Relaxed surfaces of OHf2Na2As2 (I4/mmm)

Miller indices refer to the conventional cell with roughly a = 4.2 Å, c = 15.4 Å. A slab's termination, or an adsorbate's site, needn't be the most stable one. Unless it was free, the lattice is the bulk crystal's, which may come from another functional.

A (001) slab (4 As, 4 Hf, 4 Na and 2 O atoms), relaxed in r2SCAN:
14
Lattice="4.2889 0 0 0 4.2889 0 0 0 28.3832" pbc="T T F"
Na 0 0 7.573
As 2.144 2.144 8.459
O 0 0 10.24
Hf 2.144 0 10.328
Hf 0 2.144 10.328
As 2.144 2.144 12.179
Na 0 0 13.199
Na 2.144 2.144 15.184
As 0 0 16.205
Hf 2.144 0 18.055
Hf 0 2.144 18.055
O 2.144 2.144 18.143
As 0 0 19.925
Na 2.144 2.144 20.81

A (101) slab (8 As, 8 Hf, 8 Na and 4 O atoms), relaxed in r2SCAN with the first 11 atoms held:
28
Lattice="4.2889 0 0 -2.1445 7.9869 0 0 0 30.7619" pbc="T T F"
Na 0 1.589 12.395
As 0 4.478 13.201
Hf 2.144 6.26 13.697
As 2.144 0.054 14.194
Na 2.144 2.943 14.999
Hf 0 5.684 15.763
O 2.144 5.684 15.763
Na 0 0.437 16.527
As 0 3.326 17.332
Hf 2.144 5.108 17.829
As 0 6.89 18.325
O 0 0.16 7.467
Hf 0 7.985 7.583
Na 0 2.699 8.179
As 0 5.715 9.028
Hf 2.144 7.41 9.553
As 2.144 1.242 9.981
Na 2.144 4.112 10.823
Hf 0 6.843 11.616
O 2.144 6.995 11.683
Na 2.144 1.825 19.169
O 2.144 4.503 19.897
Hf 0 4.569 19.856
Na 2.144 7.383 20.595
As 0 2.306 21.56
Hf 2.144 4.164 21.919
As 0 5.809 22.33
Na 2.144 0.706 22.9

A (101) slab (16 As, 16 Hf, 16 Na and 8 O atoms), relaxed in r2SCAN:
56
Lattice="4.2889 0 0 0 15.9738 0 0 0 31.5257" pbc="T T F"
O 0 0.038 7.521
Hf 2.144 15.832 7.658
Na 0 2.656 8.34
Na 2.144 10.664 8.604
As 0 5.593 9.137
As 2.144 13.61 9.14
Hf 2.144 7.23 9.568
Hf 0 15.309 9.628
As 0 9.1 9.948
As 2.144 1.165 9.992
Na 2.144 4.023 10.84
Na 0 11.99 10.983
Hf 0 6.796 11.636
O 2.144 6.888 11.587
Hf 2.144 14.804 11.698
O 0 15.031 11.778
Na 0 1.498 12.437
Na 2.144 9.533 12.358
As 0 4.44 13.145
As 2.144 12.475 13.248
Hf 2.144 6.253 13.637
Hf 0 14.226 13.772
As 0 8.057 14.181
As 2.144 0.039 14.266
Na 2.144 2.953 14.975
Na 0 10.909 15.044
O 2.144 5.62 15.663
Hf 0 5.693 15.683
Hf 2.144 13.661 15.843
O 0 13.735 15.863
Na 2.144 8.445 16.482
Na 0 0.428 16.551
As 0 3.341 17.26
As 2.144 11.297 17.345
Hf 2.144 5.128 17.753
Hf 0 13.102 17.888
As 0 6.88 18.277
As 2.144 14.914 18.381
Na 2.144 1.882 19.089
Na 0 9.822 19.168
O 2.144 4.323 19.747
Hf 0 4.55 19.828
O 0 12.466 19.939
Hf 2.144 12.558 19.889
Na 2.144 7.365 20.543
Na 0 15.331 20.686
As 0 2.216 21.533
As 2.144 10.255 21.578
Hf 2.144 4.046 21.898
Hf 0 12.125 21.957
As 0 5.745 22.386
As 2.144 13.762 22.389
Na 0 8.69 22.922
Na 2.144 0.724 23.186
Hf 0 3.522 23.868
O 2.144 3.343 24.005

A (213) slab (24 As, 24 Hf, 24 Na and 12 O atoms), relaxed in r2SCAN:
84
Lattice="9.5903 0 0 -1.9181 16.428 0 0 0 25.7793" pbc="T T F"
Na 2.145 13.201 7.509
Na 3.048 4.861 7.764
As 5.467 6.464 7.928
Hf 0.051 16.323 7.931
As 4.789 14.375 8.286
O -1.889 16.385 8.445
Hf 3.155 16.356 8.399
As 2.12 10.363 8.607
As 3.033 2.116 8.683
O 8.611 7.992 8.661
Hf 3.623 8.154 8.672
Na 5.999 3.348 8.919
Na 4.859 11.576 9.191
Hf 7.731 0.225 9.295
Na 8.799 5.688 9.277
Na 7.576 13.795 9.323
Hf 6.791 8.222 9.354
Hf 0.232 8.993 9.831
As 0.959 15.026 9.975
As 1.944 6.796 10.104
O 4.831 8.863 10.169
O 5.771 0.545 10.289
Hf 0.859 0.778 10.316
As 7.647 10.824 10.267
As 8.621 2.787 10.54
Na 0.996 12.209 10.922
Hf 3.833 0.988 11.041
Na 1.921 4.008 11.059
Na 4.782 6.151 11.216
Hf 2.949 9.281 11.185
Na 3.857 14.468 11.222
As 7.584 7.411 11.79
O 0.942 9.584 11.841
As 6.746 15.74 11.854
Hf 5.779 9.542 11.976
O 1.927 1.291 12.066
Hf 6.727 1.345 12.062
As 4.786 3.363 12.167
As 3.886 11.671 12.25
Hf -0.985 9.858 12.741
Na 7.707 4.636 12.799
Na 6.719 12.862 12.753
Hf 0.026 1.715 13.038
Na 0.924 6.938 12.981
Na -0.005 15.139 13.026
As 2.827 16.33 13.529
As 3.845 8.21 13.612
Hf 1.904 10.228 13.717
O 6.705 10.282 13.714
Hf 2.852 2.032 13.804
O 7.69 1.989 13.939
As -0.033 12.261 13.925
As 1.047 4.162 13.989
Hf 5.682 2.293 14.594
Na 3.85 5.422 14.563
Na 2.857 13.533 14.557
Na 6.71 7.565 14.721
Hf 4.798 10.585 14.739
Na 5.717 15.792 14.857
As 0.01 8.786 15.239
As 0.985 0.749 15.512
Hf 7.772 10.796 15.463
O 2.861 11.028 15.49
O 3.8 2.711 15.611
As 6.687 4.777 15.675
As 5.755 12.976 15.804
Hf 8.399 2.58 15.949
Hf 1.841 3.351 16.426
Na -0.168 5.885 16.502
Hf 0.901 11.348 16.485
Na -0.862 14.207 16.456
Na 1.854 16.426 16.589
Na 2.632 8.225 16.86
Hf 5.008 3.419 17.107
O 0.021 3.582 17.118
As 5.599 9.458 17.096
As 6.511 1.211 17.172
O -0.988 11.616 17.334
Hf 3.558 11.645 17.38
As 1.924 13.626 17.494
Hf 6.662 11.678 17.849
As 3.164 5.109 17.851
Na 5.584 6.712 18.016
Na 4.569 14.801 18.27

A (312) slab (32 As, 32 Hf, 32 Na and 16 O atoms), relaxed in r2SCAN:
112
Lattice="13.3701 0 0 -4.727 15.8497 0 0 0 25.6854" pbc="T T F"
As 3.807 10.456 7.588
As 6.25 2.439 7.776
O 8.597 15.482 7.8
Na -0.632 5.799 7.98
Na 4.713 7.645 7.963
Na -3.028 13.824 8.026
Na 3.142 15.805 8.331
Hf 3.714 2.596 8.413
Hf 1.312 10.472 8.373
As 1.125 3.345 8.571
As -1.258 11.27 8.551
Hf 6.921 14.766 8.623
Hf 9.238 6.847 8.655
O 5.24 13.559 8.848
O 7.682 5.556 8.906
Hf 0.565 0.873 9.243
Na 9.048 3.377 9.196
Na 6.644 11.153 9.17
Hf 3.657 12.338 9.319
As 3.142 0.252 9.411
Hf 6.002 4.446 9.351
As 0.802 8.129 9.354
Hf -1.784 8.816 9.409
Na 0.22 13.721 9.568
Na 2.531 5.735 9.718
As 10.83 1.034 9.833
As 8.626 9.047 9.844
O 1.831 11.404 10.141
O 4.218 3.521 10.208
As 10.812 6.025 10.511
As 8.227 13.797 10.636
Na 5.74 1.267 10.766
Na 3.378 9.188 10.757
Na -0.877 3.609 10.924
Hf 7.718 6.355 10.975
Hf 0.062 10.438 11.03
Na -3.264 11.564 10.955
Hf 5.342 14.239 10.974
Hf 2.456 2.532 11.062
As 2.687 14.726 11.116
As 5.098 6.853 11.196
O 0.646 1.394 11.406
O -1.68 9.283 11.513
As 4.888 11.707 11.812
As 7.296 3.834 11.903
Hf 12.326 0.233 12.016
Hf 9.988 8.157 12.04
Na -2.436 14.937 12.012
Na -0.027 7.05 12.062
Hf 2.241 12.233 12.091
Hf 4.619 4.336 12.169
Na 8.964 1.415 12.344
Na 6.657 9.401 12.314
As 1.681 4.696 12.482
As -0.695 12.586 12.481
O 8.309 7.065 12.847
O 5.838 15.068 12.839
As 3.822 1.588 13.203
As 1.471 9.547 13.204
Na 9.909 4.868 13.342
Na 7.489 12.732 13.372
Hf 0.884 1.948 13.517
Hf -1.465 9.9 13.594
Hf 4.159 13.977 13.645
Na 0.803 15.083 13.623
Hf 6.548 6.05 13.669
Na 3.212 7.197 13.673
As 11.578 2.449 13.783
As 9.258 10.426 13.873
O 2.456 12.851 14.172
O 4.857 4.889 14.279
As -4.322 15.281 14.489
Hf 3.048 3.751 14.623
As -1.911 7.408 14.569
Hf 8.804 7.894 14.711
Na 4.041 10.57 14.731
Hf 0.714 11.696 14.655
Hf 6.428 15.779 14.711
Na 6.38 2.675 14.761
Na -0.237 5.016 14.92
Na -2.602 12.945 14.928
As 5.919 8.336 15.049
As 8.062 0.258 15.174
O 1.285 2.762 15.477
O -1.055 10.73 15.544
As 5.52 13.086 15.841
As 8.043 5.25 15.853
Na 2.972 0.548 15.968
Na 0.557 8.412 16.117
Hf -0.499 1.837 16.334
As 2.362 6.031 16.275
Hf 2.561 13.317 16.277
As -0.025 14.004 16.332
Hf 4.939 5.41 16.442
Hf -2.881 9.795 16.366
Na 9.826 2.906 16.49
Na 7.502 10.981 16.515
O 11.192 0.728 16.779
O 8.906 8.574 16.837
Hf 4.909 15.286 17.03
As 4.378 2.938 17.114
Hf 7.225 7.368 17.063
As 2.035 10.863 17.135
Hf 1.789 3.688 17.272
Hf -0.536 11.661 17.313
Na 11.005 6.328 17.354
Na 6.135 0.485 17.705
Na 3.805 8.309 17.66
Na -3.937 14.488 17.722
As -0.747 3.845 17.909
O 5.55 6.651 17.885
As -3.031 11.677 18.098

A (110) slab (8 As, 8 Hf, 8 Na and 4 O atoms), relaxed in r2SCAN:
28
Lattice="6.0654 0 0 -3.0327 7.6936 0 0 0 27.1309" pbc="T T F"
Hf 1.786 0 8.063
O 0.027 0 9.002
Na -0.118 2.787 9.107
Na 2.915 4.907 9.107
As 2.955 1.99 9.161
As -0.077 5.703 9.161
Hf 4.468 0 10.312
Hf 1.425 0 10.753
O 3.12 0 12.035
As -0.029 1.897 12.058
Na 3.055 2.839 12.058
Na 0.022 4.855 12.058
As 3.004 5.797 12.058
Hf 4.739 0 13.452
Hf 1.707 0 13.678
O 0.088 0 15.096
As 3.004 1.897 15.073
Na 0.022 2.839 15.073
Na 3.055 4.855 15.073
As -0.029 5.797 15.073
Hf 4.458 0 16.378
Hf 1.435 0 16.819
As -0.077 1.99 17.97
Na 2.915 2.787 18.023
Na -0.118 4.907 18.023
As 2.955 5.703 17.97
O 3.06 0 18.128
Hf 4.819 0 19.068

A (102) slab (12 As, 12 Hf, 12 Na and 6 O atoms), relaxed in r2SCAN:
42
Lattice="4.2889 0 0 0 17.6167 0 0 0 26.1667" pbc="T T F"
As 0 5.278 7.488
Hf 2.144 6.712 8.295
Na 2.144 10.274 8.287
Na 2.144 3.21 8.371
O 0 15.64 8.612
Hf 2.144 15.515 8.672
As 0 8.431 9.188
As 2.144 12.959 9.569
Na 0 0.294 9.676
Hf 0 5.724 10.171
O 2.144 5.856 10.15
Hf 0 14.45 10.471
As 0 3.054 11.015
Na 0 10.902 10.958
As 2.144 16.071 11.314
Na 2.144 8.187 11.583
Hf 2.144 4.669 11.937
Na 2.144 1.196 12.438
Hf 2.144 13.395 12.373
O 0 13.502 12.43
As 0 6.281 12.957
As 2.144 10.746 13.21
O 2.144 3.526 13.737
Na 0 15.832 13.729
Hf 0 3.633 13.793
Hf 0 12.358 14.23
Na 0 8.84 14.584
As 0 0.957 14.853
Na 2.144 6.126 15.209
As 2.144 13.973 15.152
Hf 2.144 2.577 15.696
O 0 11.172 16.016
Hf 2.144 11.303 15.995
Na 2.144 16.734 16.49
As 0 4.068 16.598
As 2.144 8.596 16.978
Hf 0 1.513 17.495
O 2.144 1.387 17.555
Na 0 13.817 17.796
Na 0 6.753 17.88
Hf 0 10.316 17.872
As 2.144 11.749 18.678

A (312) slab (16 As, 16 Hf, 16 Na and 8 O atoms), relaxed in r2SCAN with the first 22 atoms held:
56
Lattice="8.2698 0 0 3.8211 12.8124 0 0 0 25.3643" pbc="T T F"
Na 9.444 9.022 10.692
As 4.325 2.937 10.865
O 3.821 9.941 11.186
As 7.766 4.132 11.507
Na 6.468 10.86 11.68
Hf 6.602 1.574 11.854
Hf 4.377 7.981 11.854
Na 2.287 5.101 12.028
As 9.258 11.829 12.2
O 4.933 6.02 12.522
As 0.609 0.211 12.843
Na 7.58 6.939 13.015
Hf 5.489 4.06 13.189
Hf 3.265 10.466 13.189
Na 3.399 1.18 13.363
As 10.37 7.908 13.536
O 6.045 2.099 13.857
As 5.542 9.103 14.178
Na 8.692 3.018 14.351
Hf 6.602 0.139 14.525
Hf 4.377 6.545 14.525
Na 8.332 10.072 14.699
As 8.76 2.771 7.362
Na 3.45 2.86 7.642
Na 7.486 9.935 7.645
Hf 7.969 0.358 8.021
As 10.342 10.877 8.206
Hf 5.456 6.898 8.27
O 6.214 5.02 8.537
Na 8.864 5.604 8.767
Hf 6.808 3.093 8.996
As 5.636 11.967 8.986
Hf 4.254 9.677 9.087
Na 4.621 0.134 9.336
As 3.2 6.914 9.544
O 7.212 1.11 9.818
As 6.658 8.093 10.216
Na 1.552 1.969 10.391
Hf 5.492 5.374 10.588
Hf 11.516 11.932 10.6
As 3.155 4.066 14.838
O 10.904 10.932 15.215
As 6.612 5.177 15.561
Na 5.293 11.81 15.793
As 4.28 0.056 16.023
Hf 3.084 8.895 15.963
Hf 5.611 2.43 16.106
Na 9.345 6.316 16.174
O 3.796 7.069 16.606
As 7.816 1.125 16.831
Hf 4.388 5.106 16.95
Hf 10.174 11.57 17.039
Na 6.416 8.471 17.077
Na 2.521 2.08 17.357
O 4.634 3.239 17.642
As 9.324 9.165 17.575

A (213) slab (12 As, 12 Hf, 12 Na and 6 O atoms), relaxed in r2SCAN with the first 17 atoms held:
42
Lattice="8.2698 0 0 1.1122 9.5256 0 0 0 25.6811" pbc="T T F"
Na 4.511 2.37 10.995
Hf 7.714 3.927 11.093
Na 2.647 5.484 11.191
As 1.721 8.489 11.741
O 7.158 2.061 11.991
Hf 7.714 6.824 11.991
As 5.437 5.158 12.242
Na 4.511 8.163 12.791
Hf 6.602 0.195 12.89
Na 1.534 1.752 12.988
As 0.609 4.757 13.538
Hf 6.602 3.091 13.788
O 7.158 7.854 13.788
As 4.325 1.426 14.038
Na 3.399 4.431 14.588
Hf 6.602 5.988 14.686
Na 1.534 7.545 14.784
Na 3.702 3.652 7.551
Hf 0.347 1.97 7.886
As 2.836 6.402 8.263
O 0.059 0.034 8.369
Hf 0.666 5.022 8.377
As 6.523 3.253 8.666
Na 5.723 6.287 8.911
Hf 8.972 7.714 9.214
Na 3.722 9.116 9.342
As 1.722 2.68 9.981
Hf 7.634 0.967 10.246
O 8.371 5.788 10.24
As 6.536 8.867 10.457
As 7.732 1.066 15.41
O 5.998 4.131 15.606
As 4.309 7.234 15.714
Hf 6.693 8.752 15.828
Hf 5.236 2.263 16.449
Na 2.468 0.575 16.641
Na 0.524 3.726 16.602
O 4.839 0.467 17.143
As 7.817 6.663 17.11
Hf 5.448 5.375 17.162
As 3.535 3.717 17.826
Na 2.249 6.353 18.036
